Relaxed crystal structures

Au4SnSb3 (Imm2), relaxed in r2SCAN:
{"group": "Imm2", "cell": {"a": 4.422, "b": 11.198, "c": 7.63}, "sites": [["Au", "4d", 0, 0.1252, 0], ["Au", "4d", 0, 0.3758, 0.005], ["Sn", "2a", 0, 0, 0.6691], ["Sb", "2b", 0, 0.5, 0.6677], ["Sb", "4d", 0, 0.2531, 0.3371]]}

CsMg4SnSb2 (P4/mmm), relaxed in r2SCAN:
{"group": "P4/mmm", "cell": {"a": 4.728, "c": 11.454}, "sites": [["Cs", "1a", 0, 0, 0], ["Sn", "1b", 0, 0, 0.5], ["Sb", "2h", 0.5, 0.5, 0.205], ["Mg", "4i", 0, 0.5, 0.3441]]}

CsCd4SnAs2 (P4/mmm), relaxed in r2SCAN:
{"group": "P4/mmm", "cell": {"a": 4.478, "c": 11.523}, "sites": [["Cs", "1a", 0, 0, 0], ["Sn", "1b", 0, 0, 0.5], ["As", "2h", 0.5, 0.5, 0.1921], ["Cd", "4i", 0, 0.5, 0.3263]]}

CsZn4SnAs2 (P4/mmm), relaxed in r2SCAN:
{"group": "P4/mmm", "cell": {"a": 4.111, "c": 11.383}, "sites": [["Cs", "1a", 0, 0, 0], ["Sn", "1b", 0, 0, 0.5], ["As", "2h", 0.5, 0.5, 0.2088], ["Zn", "4i", 0, 0.5, 0.3328]]}

CsZn4SnSb2 (P4/mmm), relaxed in r2SCAN:
{"group": "P4/mmm", "cell": {"a": 4.283, "c": 11.855}, "sites": [["Cs", "1a", 0, 0, 0], ["Sn", "1b", 0, 0, 0.5], ["Sb", "2h", 0.5, 0.5, 0.2129], ["Zn", "4i", 0, 0.5, 0.348]]}

CsCd4SnSb2 (P4/mmm), relaxed in PBEsol:
{"group": "P4/mmm", "cell": {"a": 4.616, "c": 11.325}, "sites": [["Cs", "1a", 0, 0, 0], ["Sn", "1b", 0, 0, 0.5], ["Sb", "2h", 0.5, 0.5, 0.1859], ["Cd", "4i", 0, 0.5, 0.3369]]}

KZn4SnAs2 (P4/mmm), relaxed in PBEsol:
{"group": "P4/mmm", "cell": {"a": 4.033, "c": 10.77}, "sites": [["K", "1a", 0, 0, 0], ["Sn", "1b", 0, 0, 0.5], ["As", "2h", 0.5, 0.5, 0.1875], ["Zn", "4i", 0, 0.5, 0.3226]]}

KZn4SnAs2 (R-3m), relaxed in PBEsol:
{"group": "R-3m", "cell": {"a": 4.122, "c": 36.361}, "sites": [["K", "3a", 0, 0, 0], ["Sn", "3b", 0, 0, 0.5], ["As", "6c", 0, 0, 0.2704], ["Zn", "6c", 0, 0, 0.4166], ["Zn", "6c", 0, 0, 0.2044]]}

KZn4SnAs2 (R-3m), relaxed in r2SCAN:
{"group": "R-3m", "cell": {"a": 4.153, "c": 36.676}, "sites": [["K", "3a", 0, 0, 0], ["Sn", "3b", 0, 0, 0.5], ["As", "6c", 0, 0, 0.2699], ["Zn", "6c", 0, 0, 0.4154], ["Zn", "6c", 0, 0, 0.2043]]}

NaZn4SnAs2 (R-3m), relaxed in r2SCAN:
{"group": "R-3m", "cell": {"a": 4.12, "c": 34.646}, "sites": [["Na", "3a", 0, 0, 0], ["Sn", "3b", 0, 0, 0.5], ["As", "6c", 0, 0, 0.277], ["Zn", "6c", 0, 0, 0.4095], ["Zn", "6c", 0, 0, 0.2074]]}

RbCd4SnAs2 (R-3m), relaxed in PBEsol:
{"group": "R-3m", "cell": {"a": 4.449, "c": 38.438}, "sites": [["Rb", "3a", 0, 0, 0], ["Sn", "3b", 0, 0, 0.5], ["As", "6c", 0, 0, 0.2723], ["Cd", "6c", 0, 0, 0.4142], ["Cd", "6c", 0, 0, 0.2037]]}

KZn4SnAs2 (P-6m2), relaxed in r2SCAN:
{"group": "P-6m2", "cell": {"a": 4.186, "c": 12.016}, "sites": [["K", "1a", 0, 0, 0], ["Sn", "1f", "2/3", "1/3", 0.5], ["As", "2h", "1/3", "2/3", 0.1924], ["Zn", "2i", "2/3", "1/3", 0.2516], ["Zn", "2h", "1/3", "2/3", 0.3915]]}

CsZn4SnAs2 (P-6m2), relaxed in r2SCAN:
{"group": "P-6m2", "cell": {"a": 4.21, "c": 12.71}, "sites": [["Cs", "1a", 0, 0, 0], ["Sn", "1f", "2/3", "1/3", 0.5], ["As", "2h", "1/3", "2/3", 0.2102], ["Zn", "2i", "2/3", "1/3", 0.2654], ["Zn", "2h", "1/3", "2/3", 0.3981]]}

KZn4SnAs2 (P-6m2), relaxed in PBEsol:
{"group": "P-6m2", "cell": {"a": 4.154, "c": 11.924}, "sites": [["K", "1a", 0, 0, 0], ["Sn", "1f", "2/3", "1/3", 0.5], ["As", "2h", "1/3", "2/3", 0.1906], ["Zn", "2i", "2/3", "1/3", 0.2533], ["Zn", "2h", "1/3", "2/3", 0.3907]]}

NaZn4SnAs2 (P-6m2), relaxed in r2SCAN:
{"group": "P-6m2", "cell": {"a": 4.172, "c": 11.275}, "sites": [["Na", "1a", 0, 0, 0], ["Sn", "1f", "2/3", "1/3", 0.5], ["As", "2h", "1/3", "2/3", 0.1727], ["Zn", "2i", "2/3", "1/3", 0.236], ["Zn", "2h", "1/3", "2/3", 0.3857]]}
